Relaxed structures from a DFT study of interstitial Ag in Ta2O5 (C2/c)

They can include metastable forms and reference structures, such as a clean host or a free molecule. Learned potentials proposed many of the starting structures, and made any amorphous part.

A periodic cell (AgO50Ta20, charge +1), relaxed in r2SCAN:
71
Lattice="6.4114 -7.3006 0.0282 -7.7548 -2.4335 5.341 -5.068 -7.3006 -5.3974" pbc="T T T"
Ta -0.772 -13.375 -4.099
Ta -3.71 -10.941 -3.97
O -5.431 -6.8 -4.033
Ta -3.657 -6.069 -3.985
O -1.841 -14.918 -3.403
O -1.851 -10.087 -3.394
O 2.075 -11.866 -2.856
O -4.359 -9.452 -2.853
O -7.209 -9.955 -2.64
O -0.83 -7.54 -2.613
O -0.811 -12.418 -2.525
O -3.335 -11.804 -2.031
O 3.12 -9.389 -1.993
O -3.323 -6.927 -2.024
Ta -7.933 -8.448 -1.574
O -6.113 -12.636 -1.37
Ta -1.491 -10.901 -1.443
O 0.288 -10.192 -1.366
O -6.137 -7.791 -1.363
Ta -1.495 -6.049 -1.436
O 0.305 -5.357 -1.373
Ta -4.342 -13.361 -1.329
Ta 2.065 -10.895 -1.29
Ta -4.334 -8.464 -1.295
Ta 2.099 -5.996 -1.149
O -2.494 -14.224 -0.708
O -8.948 -11.864 -0.734
O -2.517 -9.341 -0.726
O -2.482 -4.494 -0.727
O 3.937 -6.914 -0.629
O -5.001 -14.862 -0.194
O -4.963 -5.105 -0.21
O 1.376 -2.69 -0.151
O -5.005 -9.962 -0.127
O -8.024 -9.605 -0.095
O 1.389 -7.536 -0.123
O -7.877 -14.309 0.13
O -1.556 -11.8 0.144
O -1.489 -7.01 0.125
O -1.46 -2.122 0.127
O -10.427 -10.08 0.643
O -3.993 -2.758 0.638
O -4.021 -12.507 0.658
O -4.007 -7.609 0.661
O 2.423 -5.186 0.71
Ta -8.613 -11.032 1.199
Ta -2.174 -8.52 1.236
Ta -8.632 -5.999 1.223
Ta -2.136 -3.619 1.201
O -6.797 -11.647 1.308
O -0.405 -9.242 1.302
Ag -6.816 -8.543 1.292
O -6.772 -6.458 1.306
O -0.386 -4.387 1.315
Ta -4.998 -10.996 1.415
Ta 1.361 -8.55 1.405
Ta -4.905 -5.971 1.404
O -9.575 -7.615 1.937
O -3.162 -10.065 1.977
O -3.138 -5.174 1.989
O 0.708 -7.024 2.516
O -5.636 -4.506 2.507
O -5.569 -9.568 2.692
O -2.161 -7.553 2.809
O -8.583 -5.091 2.808
O -4.666 -6.935 3.336
O -4.694 -2.054 3.313
Ta -2.818 -10.871 3.938
Ta -2.805 -6.064 3.943
O -1.048 -10.177 4.022
Ta -5.692 -3.598 4.096

A periodic cell (AgO50Ta20, charge +3), relaxed in r2SCAN:
71
Lattice="6.4114 -7.3006 0.0282 -7.7548 -2.4335 5.341 -5.068 -7.3006 -5.3974" pbc="T T T"
Ta -0.831 -13.447 -4.123
O -5.42 -6.785 -4.076
Ta -3.618 -10.927 -4.01
Ta -3.607 -6.285 -3.864
O -1.826 -14.96 -3.379
O -1.776 -10.073 -3.42
O -4.279 -9.431 -2.892
O 2.029 -11.878 -2.836
O -0.775 -12.398 -2.609
O -7.194 -10.026 -2.571
O -0.825 -7.529 -2.579
O -3.27 -11.8 -2.055
O 3.146 -9.391 -2.014
O -3.318 -6.924 -2.011
Ta -7.84 -8.539 -1.484
Ta -1.419 -6.001 -1.453
Ta -4.158 -13.342 -1.361
Ta -1.412 -10.916 -1.437
O -6.087 -7.792 -1.4
O 0.357 -10.187 -1.347
Ta -4.329 -8.538 -1.276
O 0.335 -5.311 -1.346
O -6.103 -12.743 -1.168
Ta 2.119 -10.857 -1.152
Ta 2.077 -6.085 -1.211
O -2.519 -14.272 -0.732
O -8.868 -11.811 -0.749
O -2.463 -9.385 -0.717
O 3.915 -6.994 -0.684
O -2.457 -4.49 -0.703
O -5.002 -10.025 -0.204
O 1.4 -7.59 -0.159
O -4.969 -5.149 -0.249
O 1.444 -2.719 -0.203
O -5.017 -14.835 -0.07
O -8.032 -14.402 -0.014
O -1.416 -11.917 0.094
O -7.863 -9.463 0.111
O -1.429 -6.996 0.109
O -1.424 -2.165 0.166
O -3.881 -12.429 0.639
O -10.386 -10.108 0.608
O -3.963 -7.655 0.638
O 2.409 -5.236 0.688
O -3.963 -2.776 0.656
Ag -6.129 -13.4 0.782
Ta -8.558 -10.937 1.208
Ta -2.074 -8.473 1.19
O -6.784 -6.834 1.241
Ta -8.55 -6.077 1.23
Ta -2.07 -3.69 1.247
O -0.345 -9.27 1.32
Ta -5.035 -6.129 1.316
O -6.727 -11.62 1.447
Ta 1.408 -8.548 1.432
O -0.321 -4.394 1.403
Ta -4.831 -10.797 1.462
O -3.143 -5.213 1.946
O -3.109 -10.035 1.997
O -9.6 -7.625 1.961
O -5.653 -4.61 2.437
O -5.683 -9.414 2.494
O 0.721 -7.02 2.518
O -2.078 -7.532 2.775
O -8.509 -5.121 2.792
O -4.669 -6.962 3.289
O -4.645 -2.086 3.329
Ta -2.942 -6.1 3.8
Ta -2.75 -10.934 3.971
O -0.992 -10.211 4.026
Ta -5.647 -3.661 4.002

A periodic cell (AgO50Ta20, charge +3, atomic moments summing to 1.8 μB), relaxed in r2SCAN:
71
Lattice="6.4114 -7.3006 0.0282 -7.7548 -2.4335 5.341 -5.068 -7.3006 -5.3974" pbc="T T T"
Ta -0.821 -13.449 -4.105
O -5.414 -6.786 -4.076
Ta -3.624 -10.913 -4.001
Ta -3.6 -6.267 -3.901
O -1.811 -14.961 -3.386
O -1.777 -10.075 -3.395
O -4.291 -9.432 -2.892
O 2.085 -11.938 -2.785
O -0.776 -12.417 -2.577
O -7.186 -10.025 -2.572
O -0.811 -7.531 -2.562
O -3.283 -11.813 -2.061
O 3.115 -9.366 -1.997
O -3.296 -6.946 -2.019
Ta -7.841 -8.537 -1.485
Ta -4.169 -13.38 -1.405
Ta -1.434 -10.917 -1.442
O -6.086 -7.791 -1.389
Ta -1.425 -6.021 -1.438
O -6.087 -12.751 -1.319
O 0.345 -10.222 -1.341
Ta -4.32 -8.518 -1.284
O 0.331 -5.308 -1.323
Ta 2.122 -10.883 -1.177
Ta 2.084 -6.044 -1.189
O -8.856 -11.806 -0.752
O -2.501 -14.256 -0.739
O -2.464 -9.378 -0.721
O 3.952 -6.94 -0.678
O -2.46 -4.5 -0.698
O -4.984 -10.017 -0.201
O 1.441 -7.589 -0.169
O -4.988 -5.146 -0.209
O 1.451 -2.718 -0.2
O -4.946 -14.92 -0.149
O -7.921 -14.309 0.077
O -1.556 -11.905 0.116
O -7.886 -9.446 0.114
O -1.431 -7 0.13
O -1.431 -2.15 0.157
O -10.389 -10.132 0.615
O -3.962 -7.653 0.644
O -4.059 -12.51 0.671
O 2.462 -5.208 0.688
O -3.953 -2.794 0.658
Ag -6.127 -13.415 0.763
Ta -8.567 -10.931 1.22
Ta -2.08 -8.492 1.198
Ta -8.553 -6.107 1.236
Ta -2.064 -3.668 1.233
O -0.341 -9.278 1.303
O -6.794 -6.827 1.269
Ta -5.028 -6.133 1.337
O -6.746 -11.558 1.429
Ta 1.418 -8.573 1.405
O -0.317 -4.39 1.37
Ta -4.898 -10.754 1.482
O -3.119 -10.057 1.987
O -9.584 -7.644 1.957
O -3.134 -5.214 1.951
O -5.68 -9.347 2.495
O 0.734 -7.03 2.463
O -5.651 -4.614 2.452
O -2.109 -7.573 2.795
O -8.55 -5.127 2.785
O -4.64 -6.944 3.33
O -4.642 -2.084 3.319
Ta -2.893 -6.052 3.775
Ta -2.762 -10.92 3.955
O -0.997 -10.224 4.012
Ta -5.644 -3.654 4.008

A periodic cell (AgO50Ta20, charge +2, atomic moments summing to 0.9 μB), relaxed in r2SCAN:
71
Lattice="6.4114 -7.3006 0.0282 -7.7548 -2.4335 5.341 -5.068 -7.3006 -5.3974" pbc="T T T"
Ta -0.828 -13.45 -4.135
O -5.417 -6.781 -4.081
Ta -3.62 -10.938 -4.004
Ta -3.607 -6.231 -3.903
O -1.814 -14.962 -3.389
O -1.774 -10.074 -3.417
O -4.288 -9.445 -2.888
O 2.111 -11.963 -2.726
O -0.768 -12.402 -2.617
O -7.189 -10.015 -2.566
O -0.818 -7.529 -2.558
O -3.272 -11.81 -2.049
O 3.137 -9.391 -2.008
O -3.29 -6.953 -2.019
Ta -7.852 -8.515 -1.48
Ta -1.425 -10.925 -1.445
O 0.352 -10.208 -1.365
O -6.084 -7.789 -1.398
Ta -1.429 -6.013 -1.438
Ta -4.219 -13.345 -1.35
O -6.095 -12.721 -1.323
Ta -4.317 -8.514 -1.295
O 0.334 -5.322 -1.345
Ta 2.121 -10.875 -1.156
Ta 2.092 -6.06 -1.23
O -2.501 -14.256 -0.734
O -8.86 -11.807 -0.746
O -2.46 -9.389 -0.723
O 3.923 -6.99 -0.688
O -2.45 -4.496 -0.685
O -4.983 -10.017 -0.206
O 1.418 -7.587 -0.166
O -4.98 -5.132 -0.19
O 1.451 -2.718 -0.192
O -4.976 -14.861 -0.104
O -8.02 -14.407 -0.033
O -1.434 -11.911 0.099
O -7.889 -9.437 0.111
O -1.432 -7.005 0.122
O -1.428 -2.16 0.157
O -3.925 -12.461 0.641
O -10.393 -10.111 0.619
O -3.962 -7.657 0.635
O 2.417 -5.236 0.692
O -3.953 -2.778 0.673
Ag -6.261 -13.415 0.875
Ta -8.578 -10.917 1.22
Ta -2.086 -8.499 1.194
Ta -8.554 -6.089 1.216
O -0.342 -9.271 1.312
O -6.787 -6.835 1.254
Ta -5.029 -6.14 1.348
Ta -2.077 -3.673 1.253
O -6.746 -11.506 1.439
Ta -4.863 -10.825 1.439
Ta 1.412 -8.542 1.417
O -0.323 -4.386 1.371
O -3.144 -5.212 1.949
O -3.111 -10.057 1.985
O -9.573 -7.633 1.958
O -5.639 -9.391 2.493
O 0.741 -7.032 2.518
O -5.659 -4.612 2.46
O -2.105 -7.559 2.773
O -8.522 -5.127 2.78
O -4.662 -6.948 3.299
O -4.642 -2.087 3.331
Ta -2.877 -6.059 3.797
Ta -2.761 -10.938 3.953
O -0.998 -10.221 4.02
Ta -5.643 -3.652 4.015

A periodic cell (AgO50Ta20, charge +5), relaxed in r2SCAN:
71
Lattice="6.4114 -7.3006 0.0282 -7.7548 -2.4335 5.341 -5.068 -7.3006 -5.3974" pbc="T T T"
Ta -0.791 -13.456 -4.075
O -5.388 -6.802 -4.066
Ta -3.602 -10.875 -4.006
Ta -3.575 -6.347 -3.845
O -1.785 -14.957 -3.374
O -1.754 -10.079 -3.379
O 2.05 -11.859 -2.908
O -4.257 -9.397 -2.911
O -7.158 -10.039 -2.583
O -0.795 -7.543 -2.584
O -0.762 -12.434 -2.538
O -3.271 -11.807 -2.093
O 3.123 -9.344 -2.001
O -3.3 -6.925 -2
Ta -4.086 -13.387 -1.457
Ta -7.797 -8.571 -1.494
Ta -1.411 -10.913 -1.444
O -6.062 -7.8 -1.372
Ta -1.387 -6.022 -1.444
O 0.364 -10.233 -1.306
Ta -4.31 -8.56 -1.252
O 0.358 -5.3 -1.306
O -6.057 -12.772 -1.213
Ta 2.152 -10.863 -1.177
Ta 2.096 -6.057 -1.142
O -8.839 -11.818 -0.759
O -2.516 -14.294 -0.737
O -2.443 -9.37 -0.713
O 4.002 -6.906 -0.671
O -2.442 -4.497 -0.72
O -4.958 -5.172 -0.279
O -4.967 -10.053 -0.2
O 1.48 -7.591 -0.161
O 1.469 -2.719 -0.227
O -4.998 -14.887 -0.117
O -1.666 -11.918 0.114
O -7.829 -9.482 0.116
O -1.403 -6.993 0.133
O -7.796 -14.216 0.174
O -1.401 -2.142 0.156
O -10.354 -10.13 0.59
O -3.933 -2.805 0.634
Ag -6.009 -13.41 0.679
O -4.126 -12.547 0.682
O -3.94 -7.658 0.653
O 2.548 -5.169 0.669
Ta -8.532 -10.952 1.197
Ta -2.039 -8.475 1.191
Ta -2.011 -3.666 1.207
O -0.317 -9.294 1.295
O -6.779 -6.825 1.255
Ta -8.533 -6.13 1.258
Ta -5.017 -6.126 1.286
O -6.701 -11.687 1.417
Ta 1.437 -8.601 1.419
O -0.279 -4.397 1.384
Ta -4.88 -10.687 1.539
O -3.103 -10.049 1.992
O -9.589 -7.661 1.961
O -3.089 -5.22 1.951
O 0.731 -7.029 2.431
O -5.61 -4.614 2.407
O -5.72 -9.323 2.488
O -2.067 -7.577 2.814
O -8.546 -5.128 2.789
O -4.615 -6.948 3.334
O -4.616 -2.087 3.305
Ta -2.93 -6.078 3.721
Ta -2.714 -10.899 3.959
O -0.957 -10.214 4.005
Ta -5.615 -3.675 3.981

A periodic cell (AgO50Ta20, charge +4, atomic moments summing to 0.9 μB), relaxed in r2SCAN:
71
Lattice="6.4114 -7.3006 0.0282 -7.7548 -2.4335 5.341 -5.068 -7.3006 -5.3974" pbc="T T T"
Ta -0.8 -13.451 -4.102
O -5.394 -6.795 -4.071
Ta -3.601 -10.902 -4.01
Ta -3.581 -6.317 -3.857
O -1.795 -14.962 -3.38
O -1.753 -10.077 -3.401
O 2.059 -11.871 -2.872
O -4.259 -9.415 -2.903
O -0.759 -12.417 -2.576
O -7.163 -10.033 -2.577
O -0.797 -7.538 -2.581
O -3.261 -11.803 -2.072
O 3.142 -9.368 -2.01
O -3.297 -6.927 -2.008
Ta -7.808 -8.553 -1.491
Ta -4.11 -13.368 -1.415
Ta -1.4 -10.913 -1.444
O -6.063 -7.797 -1.385
Ta -1.395 -6.015 -1.449
O 0.372 -10.213 -1.329
Ta -4.307 -8.55 -1.266
O 0.355 -5.305 -1.328
O -6.067 -12.763 -1.197
Ta 2.148 -10.863 -1.167
Ta 2.095 -6.067 -1.171
O -8.84 -11.812 -0.757
O -2.503 -14.281 -0.735
O -2.442 -9.377 -0.718
O 3.969 -6.948 -0.68
O -2.441 -4.497 -0.714
O -4.957 -5.162 -0.262
O -4.974 -10.04 -0.204
O 1.451 -7.595 -0.166
O 1.471 -2.721 -0.216
O -4.99 -14.864 -0.094
O -7.914 -14.319 0.075
O -1.532 -11.917 0.107
O -7.837 -9.471 0.112
O -1.404 -6.995 0.123
O -1.405 -2.157 0.158
O -10.359 -10.122 0.601
O -3.94 -7.658 0.644
O -3.936 -2.795 0.644
Ag -6.052 -13.407 0.729
O -3.981 -12.484 0.656
O 2.479 -5.21 0.681
Ta -8.534 -10.944 1.202
Ta -2.044 -8.477 1.188
Ta -8.524 -6.11 1.246
Ta -2.033 -3.679 1.229
O -0.318 -9.283 1.306
O -6.766 -6.832 1.252
Ta -5.008 -6.127 1.303
O -6.705 -11.658 1.43
Ta 1.437 -8.576 1.421
O -0.291 -4.396 1.39
Ta -4.852 -10.732 1.506
O -3.106 -5.219 1.948
O -3.094 -10.046 1.991
O -9.58 -7.644 1.958
O -5.622 -4.613 2.422
O -5.694 -9.364 2.49
O 0.739 -7.028 2.469
O -2.066 -7.559 2.793
O -8.518 -5.126 2.79
O -4.628 -6.956 3.319
O -4.619 -2.088 3.315
Ta -2.92 -6.089 3.765
Ta -2.719 -10.918 3.965
O -0.963 -10.215 4.018
Ta -5.617 -3.669 3.989

A periodic cell (AgO50Ta20, charge +2, atomic moments summing to 0.9 μB), relaxed in r2SCAN:
71
Lattice="6.4114 -7.3006 0.0282 -7.7548 -2.4335 5.341 -5.068 -7.3006 -5.3974" pbc="T T T"
Ta -0.746 -13.348 -4.11
Ta -3.736 -10.925 -3.951
O -5.42 -6.792 -4.027
Ta -3.645 -6.059 -3.993
O -1.838 -14.903 -3.431
O -1.856 -10.079 -3.369
O 2.088 -11.862 -2.854
O -4.377 -9.455 -2.825
O -0.787 -7.493 -2.678
O -7.218 -9.958 -2.625
O -0.807 -12.416 -2.519
O -3.33 -11.799 -2.022
O 3.104 -9.368 -1.988
O -3.304 -6.938 -2.029
Ta -7.939 -8.396 -1.639
O -6.105 -12.626 -1.375
Ta -1.492 -10.919 -1.424
O 0.281 -10.188 -1.373
Ta -1.497 -6.03 -1.435
O 0.315 -5.352 -1.381
Ta -4.337 -13.367 -1.341
Ta 2.048 -10.903 -1.279
Ta -4.331 -8.444 -1.281
O -6.147 -7.789 -1.347
Ta 2.107 -5.945 -1.094
O -2.487 -14.203 -0.722
O -8.928 -11.82 -0.748
O -2.543 -9.369 -0.71
O -2.489 -4.498 -0.725
O 3.946 -6.9 -0.624
O -4.995 -14.861 -0.205
O -4.996 -5.11 -0.203
O -5.045 -9.921 -0.064
O -8.091 -9.499 -0.087
O 1.392 -7.531 -0.149
O 1.392 -2.681 -0.136
O -7.877 -14.277 0.131
O -1.488 -7.03 0.098
O -1.465 -2.125 0.132
O -1.496 -11.834 0.166
O -10.441 -10.09 0.637
O -4 -2.76 0.631
O -3.998 -12.513 0.651
O -4.009 -7.603 0.669
O 2.425 -5.169 0.731
Ta -8.655 -11.063 1.172
Ta -2.177 -8.521 1.237
Ta -8.591 -6.018 1.23
Ta -2.148 -3.616 1.209
O -6.796 -11.594 1.304
O -0.411 -9.246 1.288
Ag -6.812 -8.81 1.312
O -6.769 -6.679 1.312
O -0.397 -4.389 1.312
Ta -4.951 -11.04 1.434
Ta 1.347 -8.547 1.381
Ta -4.933 -5.981 1.411
O -9.566 -7.614 1.927
O -3.144 -10.083 1.977
O -3.161 -5.174 1.984
O 0.713 -7.022 2.498
O -5.702 -4.543 2.5
O -5.495 -9.483 2.687
O -2.156 -7.546 2.808
O -8.575 -5.1 2.808
O -4.699 -2.061 3.288
O -4.665 -6.907 3.352
Ta -2.818 -10.869 3.948
Ta -2.792 -6.053 3.922
O -1.051 -10.171 4.023
Ta -5.704 -3.591 4.079

A periodic cell (AgO50Ta20, charge +2, atomic moments summing to 0.9 μB), relaxed in r2SCAN:
71
Lattice="6.4114 -7.3006 0.0282 -7.7548 -2.4335 5.341 -5.068 -7.3006 -5.3974" pbc="T T T"
Ta -0.801 -13.515 -4.306
O -5.415 -6.812 -4.064
Ta -3.624 -11.026 -4.008
Ta -3.596 -6.135 -4.007
O -1.783 -14.986 -3.409
O -1.803 -10.096 -3.409
O -4.294 -9.495 -2.899
O -0.943 -12.41 -2.747
O 2.083 -11.961 -2.72
O -7.163 -10.047 -2.588
O -0.787 -7.597 -2.553
O -3.301 -11.817 -2.038
O 3.161 -9.382 -2.031
O -3.3 -6.986 -2.017
Ta -1.484 -10.882 -1.482
Ta -7.931 -8.608 -1.491
Ag -5.911 -5.825 -1.527
O -6.044 -12.65 -1.353
O 0.347 -10.293 -1.357
O -6.097 -7.928 -1.364
Ta -1.465 -6.099 -1.44
O 0.31 -5.371 -1.402
Ta -4.276 -13.366 -1.294
Ta -4.263 -8.595 -1.314
Ta 2.05 -6.113 -1.294
Ta 2.2 -10.813 -1.209
O -2.448 -14.294 -0.728
O -8.865 -11.838 -0.722
O -2.451 -9.393 -0.715
O 3.949 -6.993 -0.735
O -2.428 -4.506 -0.722
O -4.968 -14.867 -0.166
O -4.953 -10.074 -0.228
O 1.429 -7.616 -0.19
O 1.427 -2.737 -0.165
O -1.411 -11.977 0.019
O -4.791 -5.087 -0.004
O -7.84 -14.366 0.084
O -7.874 -9.495 0.115
O -1.457 -7.037 0.139
O -1.429 -2.183 0.102
O -10.373 -10.1 0.633
O 2.429 -5.261 0.619
O -3.916 -12.533 0.65
O -3.961 -7.692 0.658
O -3.932 -2.77 0.662
Ta -8.497 -11.003 1.223
Ta -8.52 -6.145 1.189
Ta -2.083 -3.705 1.236
O -6.731 -11.711 1.318
O -0.343 -9.269 1.313
Ta -2.112 -8.533 1.275
O -6.715 -6.815 1.256
O -0.326 -4.424 1.318
Ta -4.957 -10.981 1.368
Ta 1.408 -8.53 1.422
Ta -4.927 -6.201 1.538
O -9.568 -7.655 1.94
O -3.12 -10.098 1.96
O -3.096 -5.233 2.015
O -5.644 -9.481 2.458
O 0.771 -7.044 2.529
O -5.646 -4.641 2.53
O -8.486 -5.143 2.739
O -2.095 -7.575 2.832
O -4.636 -2.121 3.322
O -4.613 -6.993 3.367
Ta -2.71 -10.97 3.891
O -0.981 -10.209 4.022
Ta -2.734 -6.054 3.951
Ta -5.641 -3.684 4.091

A periodic cell (AgO120Ta48, charge +1), relaxed in r2SCAN:
169
Lattice="-12.8228 0 -0.0563 -3.7247 7.3006 -10.7666 -3.7247 -7.3006 -10.7666" pbc="T T T"
O -17.845 -0.377 -20.891
O -7.786 0.502 -20.189
O -10.549 -0.377 -19.543
O -15.991 -0.267 -18.803
O -12.958 0.125 -18.832
O -12.031 -2.144 -18.17
O -18.476 0.341 -18.212
Ta -10.21 -1.211 -17.599
Ta -16.657 1.225 -17.624
O -14.85 1.899 -17.557
O -8.441 -0.501 -17.504
Ta -6.668 -1.215 -17.42
Ta -13.05 1.261 -17.34
O -17.658 -2.099 -16.892
O -17.649 2.78 -16.895
O -11.211 0.334 -16.82
O -7.348 -2.709 -16.3
O -13.763 -0.263 -16.285
O -7.338 2.159 -16.315
O -16.639 0.25 -16.069
O -10.219 -2.17 -16.019
O -10.222 2.698 -16.008
O -12.749 -2.787 -15.494
O -6.322 -0.353 -15.477
O -12.727 2.082 -15.478
Ta -10.906 -3.652 -14.92
Ta -17.32 -1.25 -14.938
Ta -10.864 1.176 -14.895
O -15.535 2.923 -14.864
Ta -17.308 3.642 -14.945
O -9.138 -4.377 -14.805
O -15.547 -1.962 -14.848
O -9.1 0.472 -14.811
Ta -7.365 -3.66 -14.723
Ta -13.777 -1.254 -14.741
Ta -7.327 1.198 -14.748
Ta -13.767 3.649 -14.75
O -11.919 -0.348 -14.175
O -5.502 2.088 -14.16
O -11.924 4.514 -14.174
O -5.515 -2.786 -14.143
O -14.447 -4.604 -13.66
O -8.017 -2.145 -13.626
O -14.438 0.257 -13.635
O -8.02 2.697 -13.636
O -14.455 5.13 -13.649
O -17.334 -5.141 -13.353
O -17.312 -0.265 -13.381
O -17.323 4.592 -13.368
O -10.917 -2.709 -13.334
O -10.89 2.147 -13.327
O -7.023 -4.519 -12.772
O -13.424 -2.093 -12.809
O -6.987 0.362 -12.794
O -13.412 2.771 -12.824
O -7.012 5.201 -12.776
Ta -11.621 -6.042 -12.33
Ta -5.172 -3.626 -12.189
O -16.217 -2.93 -12.166
Ta -11.575 -1.174 -12.245
Ta -5.147 1.251 -12.216
O -16.202 1.96 -12.178
Ta -11.571 3.65 -12.234
Ta -5.181 6.086 -12.191
O -9.82 -5.401 -12.113
Ta -14.447 -3.641 -12.092
Ta -8.01 -1.165 -12.065
O -9.795 -0.481 -12.144
Ta -14.429 1.238 -12.079
Ta -8.027 3.644 -12.063
O -9.798 4.372 -12.135
Ta -14.461 6.09 -12.07
Ta -8.015 -6.073 -12.042
O -12.596 -4.516 -11.493
O -6.168 -2.065 -11.47
O -12.594 0.369 -11.501
O -6.179 2.776 -11.472
O -12.644 5.151 -11.499
O -15.099 -5.143 -10.966
O -8.646 -2.681 -10.96
O -15.112 -0.254 -10.955
O -15.136 4.582 -10.956
O -8.694 2.154 -10.937
O -8.681 7.035 -10.866
O -11.712 -7.19 -10.847
O -11.642 -2.086 -10.653
O -5.184 -4.597 -10.624
O -5.146 0.292 -10.635
O -11.574 2.706 -10.65
O -5.176 5.121 -10.623
O -7.691 -5.204 -10.083
O -14.123 -2.764 -10.128
O -7.669 -0.333 -10.104
O -14.088 2.085 -10.127
O -7.672 4.48 -10.097
Ta -12.293 5.973 -9.563
Ag -10.488 -6.128 -9.454
Ta -5.842 -6.109 -9.508
Ta -12.34 -3.57 -9.544
Ta -5.817 -1.191 -9.53
O -10.474 0.489 -9.451
Ta -12.248 1.199 -9.544
Ta -5.825 3.607 -9.51
Ta -15.104 -6.106 -9.394
O -10.47 -4.036 -9.447
Ta -8.598 -3.566 -9.355
O -4.061 -1.935 -9.423
Ta -15.126 -1.194 -9.374
Ta -8.7 1.199 -9.359
O -4.064 2.878 -9.424
Ta -15.127 3.605 -9.393
O -10.474 5.365 -9.45
Ta -8.658 5.978 -9.339
O -13.256 -5.202 -8.819
O -6.821 -2.761 -8.775
O -13.278 -0.334 -8.8
O -6.86 2.086 -8.776
O -13.276 4.478 -8.805
O -9.373 2.706 -8.252
O -2.94 -4.597 -8.222
O -9.305 -2.083 -8.249
O -2.977 0.29 -8.209
O -2.948 5.12 -8.221
O -12.254 2.153 -7.965
O -5.847 -5.141 -7.937
O -12.297 -2.679 -7.943
O -5.834 -0.251 -7.949
O -5.814 4.581 -7.945
O -8.35 -4.514 -7.408
O -14.775 -2.067 -7.433
O -8.352 0.369 -7.402
O -14.768 2.775 -7.431
Ta -6.496 -3.64 -6.81
Ta -12.936 -1.164 -6.837
O -11.152 -0.479 -6.757
Ta -6.517 1.24 -6.824
Ta -12.921 3.642 -6.838
O -11.15 4.37 -6.767
Ta -2.949 -3.625 -6.655
O -4.726 -2.928 -6.735
Ta -9.372 -1.172 -6.658
O -4.744 1.96 -6.723
Ta -9.376 3.651 -6.669
Ta -2.976 1.25 -6.63
O -7.522 -2.092 -6.094
O -13.96 0.362 -6.108
O -7.535 2.773 -6.078
O -10.029 -2.709 -5.569
O -10.057 2.148 -5.576
O -3.635 -0.265 -5.521
O -12.929 -2.146 -5.277
O -6.509 0.258 -5.269
O -12.928 2.697 -5.265
O -2.609 -2.785 -4.702
O -9.028 -0.348 -4.728
O -2.623 2.088 -4.684
Ta -7.171 -1.255 -4.163
Ta -13.621 1.197 -4.154
O -5.401 -1.963 -4.056
O -11.848 0.472 -4.091
Ta -3.629 -1.248 -3.963
Ta -10.084 1.176 -4.009
O -1.802 -0.354 -3.369
O -8.22 2.082 -3.425
O -4.306 0.25 -2.83
O -7.181 -0.26 -2.621
O -9.735 0.333 -2.083
O -12.505 -0.501 -1.397
O -2.47 0.342 -0.688
